Relaxed structures from a DFT study of the reaction O-H* + HfCl4 → O-HfCl3* + HCl (first ligand exchange) on hydroxylated rutile SnO2(110), with 4.7 terminal OH and 4.7 bridging OH per nm²

They can include metastable forms and reference structures, such as a clean host or a free molecule. Learned potentials proposed many of the starting structures, and made any amorphous part.

A slab (H24O108Sn48), relaxed in r2SCAN+rVV10 with the first 90 atoms held:
180
Lattice="11.7086 0 0 4.0184 10.9974 0 0 0 32.5" pbc="T T F"
H 0.828 0.143 6.004
H 3.453 1.976 6.006
H 6.062 3.806 6
H 8.692 5.643 6.003
H 11.317 7.475 6.007
H 13.927 9.304 6.001
O 2.922 1.295 6.444
O 5.537 3.125 6.444
O 8.164 4.962 6.444
O 10.786 6.794 6.445
O 13.402 8.622 6.445
O 4.319 10.459 6.444
H 6.565 1.755 6.693
H 9.187 3.588 6.692
H 11.807 5.422 6.694
H 2.718 7.256 6.695
H 5.341 9.089 6.694
H 7.963 10.921 6.693
O 7.095 1.01 7.107
O 9.716 2.843 7.107
O 12.337 4.676 7.109
O 3.249 6.51 7.108
O 5.871 8.343 7.108
O 8.492 10.176 7.108
O 9.669 0.12 8.24
O 12.29 1.953 8.241
O 3.202 3.786 8.242
O 5.824 5.619 8.24
O 8.445 7.452 8.241
O 11.066 9.284 8.242
Sn 2.659 1.777 8.392
Sn 5.279 3.61 8.392
Sn 7.901 5.443 8.391
Sn 10.522 7.275 8.392
Sn 13.143 9.109 8.392
Sn 4.056 10.942 8.392
Sn 8.5 1.793 8.464
Sn 11.122 3.626 8.466
Sn 2.034 5.459 8.466
Sn 4.655 7.292 8.465
Sn 7.277 9.125 8.466
Sn 9.898 10.958 8.466
O 4.719 1.633 8.638
O 7.339 3.466 8.635
O 9.961 5.299 8.638
O 12.582 7.132 8.639
O 3.494 8.965 8.635
O 6.116 10.798 8.637
O 7.262 0.776 9.745
O 9.883 2.609 9.745
O 12.504 4.442 9.746
O 3.417 6.274 9.745
O 6.038 8.107 9.745
O 8.659 9.94 9.746
O 11.658 0.071 10.449
O 2.571 1.904 10.45
O 5.192 3.738 10.449
O 7.813 5.571 10.449
O 10.434 7.403 10.45
O 13.055 9.236 10.45
Sn 1.314 0.911 11.747
O 5.114 1.058 11.712
Sn 3.936 2.744 11.747
O 7.735 2.891 11.712
Sn 6.556 4.577 11.747
O 10.356 4.724 11.713
Sn 9.178 6.41 11.747
O 12.977 6.557 11.713
Sn 11.799 8.243 11.747
O 3.89 8.39 11.713
Sn 14.42 10.076 11.748
O 6.511 10.223 11.714
Sn 7.173 0.905 11.802
Sn 9.794 2.737 11.802
Sn 12.415 4.57 11.802
Sn 3.328 6.403 11.802
Sn 5.949 8.236 11.802
Sn 8.57 10.069 11.803
O 9.226 0.759 11.857
O 11.847 2.592 11.857
O 2.76 4.425 11.858
O 5.381 6.258 11.858
O 8.002 8.091 11.858
O 10.623 9.924 11.857
O 2.657 1.782 13.054
O 5.278 3.615 13.054
O 7.899 5.448 13.054
O 10.52 7.281 13.055
O 13.141 9.114 13.055
O 4.054 10.947 13.054
O 7.123 0.976 13.848
O 9.744 2.809 13.848
O 12.365 4.642 13.848
O 3.277 6.475 13.848
O 5.899 8.308 13.848
O 8.52 10.141 13.848
O 9.641 0.165 15.044
O 12.263 1.998 15.044
O 3.175 3.831 15.044
O 5.796 5.664 15.044
O 8.418 7.497 15.044
O 11.039 9.329 15.044
Sn 11.694 0.02 15.1
Sn 2.607 1.853 15.1
Sn 5.228 3.686 15.1
Sn 7.849 5.519 15.1
Sn 10.47 7.351 15.1
Sn 13.092 9.184 15.101
Sn 5.845 0.013 15.155
O 4.666 1.699 15.19
Sn 8.466 1.846 15.154
O 7.287 3.532 15.19
Sn 11.087 3.679 15.155
O 9.908 5.365 15.19
Sn 13.708 5.512 15.154
O 12.53 7.198 15.19
Sn 4.621 7.345 15.155
O 3.442 9.031 15.19
Sn 7.242 9.178 15.155
O 6.063 10.863 15.19
O 7.21 0.851 16.452
O 9.831 2.683 16.452
O 12.452 4.517 16.452
O 3.365 6.35 16.452
O 5.986 8.182 16.452
O 8.607 10.015 16.452
O 11.607 0.146 17.157
O 2.519 1.979 17.156
O 5.14 3.812 17.157
O 7.762 5.644 17.157
O 10.383 7.477 17.157
O 13.004 9.31 17.157
O 5.063 1.12 18.265
O 7.684 2.953 18.265
O 10.305 4.786 18.264
O 12.927 6.619 18.265
O 3.839 8.452 18.266
O 6.46 10.285 18.265
Sn 1.281 0.96 18.436
Sn 3.902 2.793 18.436
Sn 6.524 4.626 18.436
Sn 9.145 6.459 18.436
Sn 11.766 8.292 18.437
Sn 14.387 10.125 18.437
Sn 7.123 0.976 18.509
Sn 9.744 2.809 18.509
Sn 12.365 4.642 18.509
Sn 3.278 6.475 18.509
Sn 5.899 8.308 18.51
Sn 8.52 10.141 18.509
O 9.2 0.801 18.661
O 11.821 2.634 18.661
O 2.734 4.467 18.661
O 5.355 6.3 18.661
O 7.976 8.132 18.661
O 10.597 9.965 18.661
O 2.687 1.743 19.794
O 5.309 3.575 19.794
O 7.93 5.408 19.794
O 10.551 7.241 19.794
O 13.172 9.074 19.795
O 4.084 10.907 19.795
H 3.218 0.997 20.207
H 5.839 2.829 20.207
H 8.46 4.663 20.207
H 11.082 6.494 20.207
H 13.702 8.328 20.207
H 4.615 10.161 20.207
O 6.862 1.459 20.458
O 9.486 3.292 20.458
O 12.104 5.124 20.458
O 3.019 6.957 20.458
O 5.64 8.791 20.458
O 8.261 10.623 20.458
H 6.334 0.778 20.898
H 8.959 2.611 20.9
H 11.576 4.443 20.898
H 2.492 6.276 20.9
H 5.111 8.11 20.899
H 7.734 9.943 20.899

A slab (Cl4H24HfO108Sn48), relaxed in r2SCAN+rVV10 with the first 90 atoms held:
185
Lattice="11.7086 0 0 4.0184 10.9974 0 0 0 32.5" pbc="T T F"
H 0.828 0.143 6.004
H 3.453 1.976 6.006
H 6.062 3.806 6
H 8.692 5.643 6.003
H 11.317 7.475 6.007
H 13.927 9.304 6.001
O 2.922 1.295 6.444
O 5.537 3.125 6.444
O 8.164 4.962 6.444
O 10.786 6.794 6.445
O 13.402 8.622 6.445
O 4.319 10.459 6.444
H 6.565 1.755 6.693
H 9.187 3.588 6.692
H 11.807 5.422 6.694
H 2.718 7.256 6.695
H 5.341 9.089 6.694
H 7.963 10.921 6.693
O 7.095 1.01 7.107
O 9.716 2.843 7.107
O 12.337 4.676 7.109
O 3.249 6.51 7.108
O 5.871 8.343 7.108
O 8.492 10.176 7.108
O 9.669 0.12 8.24
O 12.29 1.953 8.241
O 3.202 3.786 8.242
O 5.824 5.619 8.24
O 8.445 7.452 8.241
O 11.066 9.284 8.242
Sn 2.659 1.777 8.392
Sn 5.279 3.61 8.392
Sn 7.901 5.443 8.391
Sn 10.522 7.275 8.392
Sn 13.143 9.109 8.392
Sn 4.056 10.942 8.392
Sn 8.5 1.793 8.464
Sn 11.122 3.626 8.466
Sn 2.034 5.459 8.466
Sn 4.655 7.292 8.465
Sn 7.277 9.125 8.466
Sn 9.898 10.958 8.466
O 4.719 1.633 8.638
O 7.339 3.466 8.635
O 9.961 5.299 8.638
O 12.582 7.132 8.639
O 3.494 8.965 8.635
O 6.116 10.798 8.637
O 7.262 0.776 9.745
O 9.883 2.609 9.745
O 12.504 4.442 9.746
O 3.417 6.274 9.745
O 6.038 8.107 9.745
O 8.659 9.94 9.746
O 11.658 0.071 10.449
O 2.571 1.904 10.45
O 5.192 3.738 10.449
O 7.813 5.571 10.449
O 10.434 7.403 10.45
O 13.055 9.236 10.45
Sn 1.314 0.911 11.747
O 5.114 1.058 11.712
Sn 3.936 2.744 11.747
O 7.735 2.891 11.712
Sn 6.556 4.577 11.747
O 10.356 4.724 11.713
Sn 9.178 6.41 11.747
O 12.977 6.557 11.713
Sn 11.799 8.243 11.747
O 3.89 8.39 11.713
Sn 14.42 10.076 11.748
O 6.511 10.223 11.714
Sn 7.173 0.905 11.802
Sn 9.794 2.737 11.802
Sn 12.415 4.57 11.802
Sn 3.328 6.403 11.802
Sn 5.949 8.236 11.802
Sn 8.57 10.069 11.803
O 9.226 0.759 11.857
O 11.847 2.592 11.857
O 2.76 4.425 11.858
O 5.381 6.258 11.858
O 8.002 8.091 11.858
O 10.623 9.924 11.857
O 2.657 1.782 13.054
O 5.278 3.615 13.054
O 7.899 5.448 13.054
O 10.52 7.281 13.055
O 13.141 9.114 13.055
O 4.054 10.947 13.054
O 7.128 0.966 13.848
O 9.751 2.801 13.848
O 12.37 4.635 13.848
O 3.28 6.47 13.846
O 5.902 8.303 13.847
O 8.525 10.134 13.848
O 5.797 5.665 15.048
Sn 11.7 0.016 15.104
O 9.647 0.16 15.069
Sn 2.61 1.848 15.101
O 12.266 1.995 15.061
Sn 5.232 3.681 15.098
O 3.175 3.828 15.058
Sn 7.852 5.514 15.099
Sn 4.622 7.342 15.15
Sn 10.473 7.347 15.099
O 8.419 7.496 15.053
Sn 7.243 9.175 15.149
Sn 13.094 9.179 15.101
O 11.039 9.325 15.061
Sn 5.841 0.009 15.16
O 4.665 1.695 15.18
Sn 8.468 1.845 15.158
O 7.29 3.53 15.175
Sn 11.09 3.68 15.16
O 9.911 5.364 15.179
Sn 13.71 5.51 15.153
O 12.531 7.194 15.182
O 3.445 9.028 15.187
O 6.066 10.86 15.183
O 7.199 0.854 16.445
O 9.834 2.694 16.449
O 12.449 4.543 16.457
O 3.352 6.378 16.452
O 5.967 8.21 16.456
O 8.581 10.021 16.46
O 5.155 3.793 17.142
O 7.774 5.636 17.148
O 11.653 0.097 17.168
O 2.535 1.935 17.163
O 10.406 7.447 17.159
O 13.034 9.258 17.16
O 7.691 2.947 18.247
O 5.054 1.097 18.265
O 10.33 4.781 18.277
Sn 3.916 2.777 18.421
Sn 6.539 4.606 18.435
Sn 9.157 6.439 18.434
O 12.973 6.631 18.361
Sn 11.767 8.28 18.443
O 3.847 8.44 18.402
Sn 14.38 10.129 18.429
O 6.449 10.253 18.41
Sn 1.288 0.957 18.458
Sn 7.124 0.969 18.504
Sn 9.751 2.803 18.514
Sn 12.38 4.635 18.522
Sn 3.305 6.449 18.51
Sn 5.907 8.271 18.509
Sn 8.529 10.122 18.526
O 9.192 0.809 18.573
O 11.839 2.638 18.629
O 2.746 4.45 18.612
O 5.364 6.276 18.573
O 10.594 9.949 18.608
O 7.983 8.116 18.662
O 13.073 9.215 19.747
O 11.666 0.044 19.756
O 2.679 1.763 19.808
O 5.303 3.555 19.759
O 7.948 5.404 19.768
O 10.552 7.242 19.802
H 5.832 2.843 20.222
H 8.457 4.674 20.229
H 11.083 6.514 20.238
H 3.171 1.068 20.308
O 6.891 1.45 20.445
O 9.497 3.274 20.453
O 12.196 5.143 20.468
O 5.668 8.29 20.549
O 8.363 10.588 20.486
O 3.284 6.611 20.568
H 13.429 9.013 20.646
H 4.034 10.638 20.654
H 6.338 0.791 20.888
H 8.972 2.602 20.912
H 2.542 6.089 20.924
H 11.761 4.456 20.992
H 6.335 8.827 20.999
H 8.486 9.873 21.12
Cl 14.815 9.456 22.122
Cl 5.909 5.404 22.198
Hf 4.547 7.334 22.21
Cl 6.082 8.608 23.518
Cl 2.947 6.449 23.69

A slab (Cl4H24HfO108Sn48), relaxed in r2SCAN+rVV10 with the first 90 atoms held:
185
Lattice="11.7086 0 0 4.0184 10.9974 0 0 0 32.5" pbc="T T F"
H 0.828 0.143 6.004
H 3.453 1.976 6.006
H 6.062 3.806 6
H 8.692 5.643 6.003
H 11.317 7.475 6.007
H 13.927 9.304 6.001
O 2.922 1.295 6.444
O 5.537 3.125 6.444
O 8.164 4.962 6.444
O 10.786 6.794 6.445
O 13.402 8.622 6.445
O 4.319 10.459 6.444
H 6.565 1.755 6.693
H 9.187 3.588 6.692
H 11.807 5.422 6.694
H 2.718 7.256 6.695
H 5.341 9.089 6.694
H 7.963 10.921 6.693
O 7.095 1.01 7.107
O 9.716 2.843 7.107
O 12.337 4.676 7.109
O 3.249 6.51 7.108
O 5.871 8.343 7.108
O 8.492 10.176 7.108
O 9.669 0.12 8.24
O 12.29 1.953 8.241
O 3.202 3.786 8.242
O 5.824 5.619 8.24
O 8.445 7.452 8.241
O 11.066 9.284 8.242
Sn 2.659 1.777 8.392
Sn 5.279 3.61 8.392
Sn 7.901 5.443 8.391
Sn 10.522 7.275 8.392
Sn 13.143 9.109 8.392
Sn 4.056 10.942 8.392
Sn 8.5 1.793 8.464
Sn 11.122 3.626 8.466
Sn 2.034 5.459 8.466
Sn 4.655 7.292 8.465
Sn 7.277 9.125 8.466
Sn 9.898 10.958 8.466
O 4.719 1.633 8.638
O 7.339 3.466 8.635
O 9.961 5.299 8.638
O 12.582 7.132 8.639
O 3.494 8.965 8.635
O 6.116 10.798 8.637
O 7.262 0.776 9.745
O 9.883 2.609 9.745
O 12.504 4.442 9.746
O 3.417 6.274 9.745
O 6.038 8.107 9.745
O 8.659 9.94 9.746
O 11.658 0.071 10.449
O 2.571 1.904 10.45
O 5.192 3.738 10.449
O 7.813 5.571 10.449
O 10.434 7.403 10.45
O 13.055 9.236 10.45
Sn 1.314 0.911 11.747
O 5.114 1.058 11.712
Sn 3.936 2.744 11.747
O 7.735 2.891 11.712
Sn 6.556 4.577 11.747
O 10.356 4.724 11.713
Sn 9.178 6.41 11.747
O 12.977 6.557 11.713
Sn 11.799 8.243 11.747
O 3.89 8.39 11.713
Sn 14.42 10.076 11.748
O 6.511 10.223 11.714
Sn 7.173 0.905 11.802
Sn 9.794 2.737 11.802
Sn 12.415 4.57 11.802
Sn 3.328 6.403 11.802
Sn 5.949 8.236 11.802
Sn 8.57 10.069 11.803
O 9.226 0.759 11.857
O 11.847 2.592 11.857
O 2.76 4.425 11.858
O 5.381 6.258 11.858
O 8.002 8.091 11.858
O 10.623 9.924 11.857
O 2.657 1.782 13.054
O 5.278 3.615 13.054
O 7.899 5.448 13.054
O 10.52 7.281 13.055
O 13.141 9.114 13.055
O 4.054 10.947 13.054
O 7.128 0.966 13.849
O 9.752 2.801 13.849
O 12.369 4.631 13.849
O 3.279 6.465 13.842
O 5.905 8.301 13.843
O 8.53 10.134 13.848
Sn 11.7 0.014 15.108
O 9.649 0.159 15.068
Sn 2.609 1.847 15.104
O 12.266 1.994 15.066
Sn 5.232 3.676 15.095
O 3.174 3.828 15.059
Sn 7.856 5.514 15.098
O 5.798 5.661 15.054
Sn 4.622 7.338 15.137
Sn 10.474 7.347 15.103
O 8.42 7.496 15.053
Sn 7.247 9.178 15.141
Sn 13.096 9.178 15.104
O 11.04 9.325 15.067
Sn 5.843 0.009 15.166
O 4.664 1.691 15.172
Sn 8.47 1.844 15.159
O 7.291 3.53 15.179
Sn 11.091 3.679 15.163
O 9.914 5.363 15.176
Sn 13.706 5.509 15.151
O 12.53 7.195 15.18
O 3.449 9.026 15.183
O 6.065 10.859 15.18
O 7.206 0.851 16.447
O 3.342 6.389 16.44
O 5.967 8.213 16.436
O 9.835 2.693 16.452
O 12.447 4.548 16.463
O 8.576 10.021 16.464
O 5.154 3.765 17.138
O 7.795 5.634 17.148
O 11.651 0.091 17.177
O 2.536 1.929 17.166
O 10.41 7.443 17.165
O 13.045 9.259 17.163
O 7.696 2.941 18.242
O 5.061 1.103 18.258
O 10.327 4.782 18.288
Sn 3.916 2.775 18.436
Sn 6.543 4.594 18.404
Sn 9.161 6.44 18.449
O 12.985 6.634 18.376
Sn 11.769 8.286 18.446
O 3.853 8.44 18.434
Sn 14.384 10.129 18.449
O 6.438 10.237 18.412
Sn 1.288 0.955 18.468
Sn 7.127 0.963 18.507
Sn 9.756 2.802 18.518
Sn 12.381 4.639 18.53
O 5.364 6.252 18.467
Sn 3.315 6.441 18.493
Sn 5.91 8.254 18.472
Sn 8.52 10.132 18.535
O 9.198 0.809 18.587
O 11.84 2.641 18.632
O 2.75 4.45 18.613
O 10.583 9.95 18.605
O 7.984 8.117 18.682
O 13.07 9.219 19.747
O 11.677 0.039 19.779
O 2.691 1.75 19.808
O 5.318 3.579 19.776
O 7.914 5.409 19.782
O 10.558 7.243 19.806
H 5.847 2.846 20.212
H 8.432 4.675 20.229
H 3.214 1.031 20.263
H 11.09 6.524 20.253
O 6.881 1.456 20.442
O 9.482 3.286 20.452
O 12.2 5.141 20.473
O 5.685 8.082 20.494
O 8.37 10.681 20.477
O 3.391 6.576 20.562
H 13.268 8.949 20.695
H 4.218 10.724 20.696
H 6.333 0.794 20.89
H 8.977 2.604 20.918
H 2.632 6.094 20.941
H 11.768 4.455 21
H 6.53 7.935 20.959
H 8.06 10.011 21.098
Hf 4.337 7.674 22.151
Cl 13.683 8.437 22.484
Cl 4.724 10.092 22.548
Cl 6.581 7.323 23.065
Cl 3.729 5.861 23.538

A slab (Cl4H24HfO108Sn48), relaxed in r2SCAN+rVV10 with the first 90 atoms held:
185
Lattice="11.7086 0 0 4.0184 10.9974 0 0 0 32.5" pbc="T T F"
H 0.828 0.143 6.004
H 3.453 1.976 6.006
H 6.062 3.806 6
H 8.692 5.643 6.003
H 11.317 7.475 6.007
H 13.927 9.304 6.001
O 2.922 1.295 6.444
O 5.537 3.125 6.444
O 8.164 4.962 6.444
O 10.786 6.794 6.445
O 13.402 8.622 6.445
O 4.319 10.459 6.444
H 6.565 1.755 6.693
H 9.187 3.588 6.692
H 11.807 5.422 6.694
H 2.718 7.256 6.695
H 5.341 9.089 6.694
H 7.963 10.921 6.693
O 7.095 1.01 7.107
O 9.716 2.843 7.107
O 12.337 4.676 7.109
O 3.249 6.51 7.108
O 5.871 8.343 7.108
O 8.492 10.176 7.108
O 9.669 0.12 8.24
O 12.29 1.953 8.241
O 3.202 3.786 8.242
O 5.824 5.619 8.24
O 8.445 7.452 8.241
O 11.066 9.284 8.242
Sn 2.659 1.777 8.392
Sn 5.279 3.61 8.392
Sn 7.901 5.443 8.391
Sn 10.522 7.275 8.392
Sn 13.143 9.109 8.392
Sn 4.056 10.942 8.392
Sn 8.5 1.793 8.464
Sn 11.122 3.626 8.466
Sn 2.034 5.459 8.466
Sn 4.655 7.292 8.465
Sn 7.277 9.125 8.466
Sn 9.898 10.958 8.466
O 4.719 1.633 8.638
O 7.339 3.466 8.635
O 9.961 5.299 8.638
O 12.582 7.132 8.639
O 3.494 8.965 8.635
O 6.116 10.798 8.637
O 7.262 0.776 9.745
O 9.883 2.609 9.745
O 12.504 4.442 9.746
O 3.417 6.274 9.745
O 6.038 8.107 9.745
O 8.659 9.94 9.746
O 11.658 0.071 10.449
O 2.571 1.904 10.45
O 5.192 3.738 10.449
O 7.813 5.571 10.449
O 10.434 7.403 10.45
O 13.055 9.236 10.45
Sn 1.314 0.911 11.747
O 5.114 1.058 11.712
Sn 3.936 2.744 11.747
O 7.735 2.891 11.712
Sn 6.556 4.577 11.747
O 10.356 4.724 11.713
Sn 9.178 6.41 11.747
O 12.977 6.557 11.713
Sn 11.799 8.243 11.747
O 3.89 8.39 11.713
Sn 14.42 10.076 11.748
O 6.511 10.223 11.714
Sn 7.173 0.905 11.802
Sn 9.794 2.737 11.802
Sn 12.415 4.57 11.802
Sn 3.328 6.403 11.802
Sn 5.949 8.236 11.802
Sn 8.57 10.069 11.803
O 9.226 0.759 11.857
O 11.847 2.592 11.857
O 2.76 4.425 11.858
O 5.381 6.258 11.858
O 8.002 8.091 11.858
O 10.623 9.924 11.857
O 2.657 1.782 13.054
O 5.278 3.615 13.054
O 7.899 5.448 13.054
O 10.52 7.281 13.055
O 13.141 9.114 13.055
O 4.054 10.947 13.054
O 7.127 0.973 13.85
O 9.746 2.802 13.847
O 12.37 4.638 13.847
O 3.279 6.468 13.847
O 5.902 8.305 13.846
O 8.522 10.139 13.847
O 8.419 7.498 15.048
O 11.039 9.329 15.043
Sn 5.847 0.01 15.149
Sn 11.695 0.017 15.097
O 9.639 0.163 15.057
Sn 2.612 1.849 15.105
O 12.269 1.994 15.059
Sn 5.23 3.682 15.103
O 3.179 3.828 15.055
Sn 7.851 5.516 15.097
O 5.795 5.662 15.053
Sn 4.619 7.343 15.148
Sn 10.474 7.349 15.101
Sn 13.092 9.18 15.103
O 4.669 1.696 15.192
Sn 8.462 1.844 15.162
O 7.286 3.53 15.178
Sn 11.088 3.677 15.152
O 9.91 5.364 15.184
Sn 13.711 5.511 15.16
O 12.532 7.195 15.181
O 3.442 9.029 15.183
Sn 7.246 9.178 15.15
O 6.067 10.861 15.188
O 9.83 2.684 16.441
O 12.458 4.511 16.447
O 5.976 8.201 16.443
O 7.184 0.856 16.464
O 3.366 6.362 16.455
O 8.6 10.039 16.455
O 7.762 5.636 17.145
O 11.631 0.11 17.153
O 2.557 1.948 17.171
O 5.152 3.777 17.168
O 10.393 7.483 17.153
O 13.005 9.295 17.159
O 7.679 2.95 18.218
O 10.314 4.783 18.239
O 12.926 6.611 18.259
O 3.86 8.453 18.296
O 6.489 10.292 18.332
Sn 1.274 0.961 18.427
O 5.046 1.086 18.439
Sn 6.534 4.619 18.435
Sn 9.156 6.442 18.417
Sn 14.389 10.115 18.435
Sn 7.139 0.972 18.526
Sn 3.908 2.796 18.463
Sn 9.737 2.811 18.499
Sn 12.371 4.63 18.507
Sn 3.277 6.475 18.519
Sn 5.907 8.291 18.489
Sn 11.771 8.28 18.454
Sn 8.536 10.106 18.514
O 9.216 0.792 18.614
O 11.802 2.627 18.611
O 2.746 4.474 18.631
O 7.981 8.112 18.581
O 5.36 6.293 18.653
O 10.593 9.96 18.672
O 2.576 1.871 19.754
O 5.309 3.592 19.812
O 7.937 5.407 19.781
O 10.54 7.229 19.785
O 13.185 9.07 19.788
O 4.066 10.939 19.792
H 8.475 4.66 20.196
H 11.063 6.496 20.223
H 13.71 8.328 20.222
H 5.826 2.887 20.286
H 4.58 10.256 20.287
O 7.044 1.544 20.445
O 9.464 3.304 20.435
O 12.122 5.107 20.45
O 5.791 8.801 20.449
O 3.007 6.955 20.458
H 7.264 9.634 20.638
O 8.162 10.081 20.592
H 2.633 1.567 20.694
H 8.866 2.652 20.836
H 11.625 4.422 20.919
H 2.479 6.278 20.907
H 5.462 8.103 21.031
H 7.054 0.812 21.084
Cl 10.837 9.836 22.115
Cl 2.305 0.558 22.443
Hf 8.615 10.633 22.543
Cl 5.379 1.71 23.3
Cl 8.068 9.069 24.154

A slab (Cl4H24HfO108Sn48), relaxed in r2SCAN+rVV10 with the first 90 atoms held:
185
Lattice="11.7086 0 0 4.0184 10.9974 0 0 0 32.5" pbc="T T F"
H 0.828 0.143 6.003
H 3.453 1.976 6.006
H 6.062 3.806 6
H 8.692 5.643 6.003
H 11.317 7.475 6.007
H 13.927 9.304 6.001
O 2.922 1.295 6.444
O 5.537 3.125 6.444
O 8.164 4.962 6.444
O 10.786 6.794 6.445
O 13.402 8.622 6.445
O 4.319 10.459 6.444
H 6.565 1.755 6.693
H 9.187 3.588 6.692
H 11.807 5.422 6.694
H 2.718 7.256 6.695
H 5.341 9.089 6.694
H 7.963 10.921 6.693
O 7.095 1.01 7.107
O 9.716 2.843 7.107
O 12.337 4.676 7.109
O 3.249 6.51 7.108
O 5.871 8.343 7.108
O 8.492 10.176 7.108
O 9.669 0.12 8.24
O 12.29 1.953 8.241
O 3.202 3.786 8.242
O 5.824 5.618 8.24
O 8.445 7.452 8.241
O 11.066 9.284 8.242
Sn 2.659 1.777 8.392
Sn 5.279 3.61 8.392
Sn 7.901 5.443 8.391
Sn 10.522 7.275 8.392
Sn 13.143 9.109 8.392
Sn 4.056 10.942 8.392
Sn 8.5 1.793 8.464
Sn 11.122 3.626 8.466
Sn 2.034 5.459 8.466
Sn 4.655 7.292 8.465
Sn 7.277 9.125 8.466
Sn 9.898 10.958 8.466
O 4.719 1.633 8.638
O 7.339 3.466 8.635
O 9.961 5.299 8.638
O 12.582 7.132 8.638
O 3.494 8.965 8.635
O 6.116 10.798 8.637
O 7.262 0.776 9.745
O 9.883 2.609 9.745
O 12.504 4.442 9.746
O 3.417 6.274 9.746
O 6.038 8.107 9.745
O 8.659 9.94 9.746
O 11.658 0.071 10.449
O 5.192 3.738 10.449
O 7.813 5.57 10.449
O 2.571 1.904 10.45
O 10.434 7.403 10.45
O 13.056 9.236 10.45
Sn 1.314 0.911 11.747
O 5.114 1.058 11.712
Sn 3.936 2.744 11.747
O 7.735 2.891 11.712
Sn 6.556 4.577 11.747
O 10.356 4.724 11.713
Sn 9.178 6.41 11.747
O 12.977 6.557 11.713
Sn 11.799 8.243 11.747
O 3.89 8.39 11.713
Sn 14.42 10.076 11.748
O 6.511 10.223 11.714
Sn 7.173 0.904 11.802
Sn 9.794 2.737 11.802
Sn 12.415 4.57 11.802
Sn 3.328 6.403 11.802
Sn 5.949 8.236 11.802
Sn 8.57 10.069 11.802
O 9.226 0.759 11.857
O 11.847 2.592 11.857
O 2.76 4.425 11.858
O 5.381 6.258 11.858
O 8.002 8.091 11.858
O 10.623 9.924 11.857
O 2.657 1.782 13.054
O 5.278 3.615 13.054
O 7.899 5.448 13.054
O 10.52 7.28 13.054
O 13.141 9.114 13.054
O 4.054 10.947 13.054
O 7.124 0.969 13.847
O 9.748 2.805 13.847
O 12.366 4.635 13.846
O 3.283 6.474 13.846
O 5.902 8.307 13.849
O 8.522 10.137 13.852
O 5.798 5.665 15.049
O 8.418 7.496 15.043
Sn 11.699 0.016 15.105
O 9.647 0.161 15.055
Sn 2.609 1.849 15.102
O 12.266 1.994 15.054
Sn 5.23 3.683 15.097
O 3.174 3.829 15.051
Sn 7.853 5.516 15.1
Sn 13.707 5.511 15.144
Sn 10.47 7.348 15.101
Sn 13.093 9.181 15.098
O 11.037 9.328 15.055
Sn 5.841 0.011 15.163
O 4.665 1.696 15.177
Sn 8.467 1.843 15.151
O 7.289 3.531 15.184
Sn 11.089 3.677 15.159
O 9.911 5.362 15.181
O 12.529 7.196 15.181
Sn 4.628 7.347 15.155
O 3.446 9.029 15.187
Sn 7.243 9.174 15.156
O 6.066 10.861 15.195
O 7.21 0.849 16.444
O 9.836 2.676 16.446
O 3.354 6.367 16.439
O 12.456 4.527 16.451
O 5.982 8.204 16.466
O 8.583 10.022 16.468
O 5.142 3.798 17.145
O 11.635 0.118 17.171
O 2.532 1.948 17.165
O 7.771 5.651 17.153
O 10.383 7.467 17.155
O 13.026 9.281 17.154
O 5.059 1.119 18.226
O 7.694 2.949 18.242
O 10.304 4.778 18.252
O 12.944 6.62 18.282
O 3.871 8.462 18.328
Sn 3.911 2.789 18.437
Sn 6.534 4.611 18.418
Sn 9.152 6.449 18.448
Sn 11.768 8.284 18.431
Sn 14.383 10.121 18.433
O 6.445 10.253 18.44
Sn 1.285 0.964 18.454
Sn 7.119 0.978 18.501
Sn 9.75 2.798 18.506
Sn 12.364 4.644 18.514
Sn 3.284 6.46 18.481
Sn 5.917 8.271 18.536
Sn 8.532 10.143 18.53
O 9.187 0.792 18.624
O 11.831 2.643 18.628
O 5.352 6.272 18.57
O 10.611 9.958 18.626
O 2.738 4.463 18.654
O 7.98 8.132 18.677
O 11.672 0.042 19.766
O 2.681 1.763 19.807
O 5.315 3.577 19.782
O 7.92 5.399 19.785
O 10.572 7.229 19.783
O 13.166 9.084 19.796
H 5.853 2.833 20.202
H 8.445 4.663 20.217
H 11.1 6.481 20.207
H 13.684 8.358 20.234
H 3.189 1.053 20.282
O 6.847 1.468 20.438
O 9.497 3.284 20.448
O 3.134 7 20.431
O 12.081 5.12 20.452
O 8.432 10.722 20.458
H 4.715 7.712 20.644
O 5.588 8.191 20.599
H 4.297 10.707 20.637
H 6.239 0.821 20.832
H 8.991 2.605 20.915
H 11.543 4.445 20.891
H 2.883 6.293 21.039
H 8.421 9.974 21.075
Cl 8.409 7.965 22.061
Cl 5.208 10.557 22.501
Hf 6.176 8.361 22.681
Cl 4.885 6.452 23.063
Cl 6.68 8.753 24.934
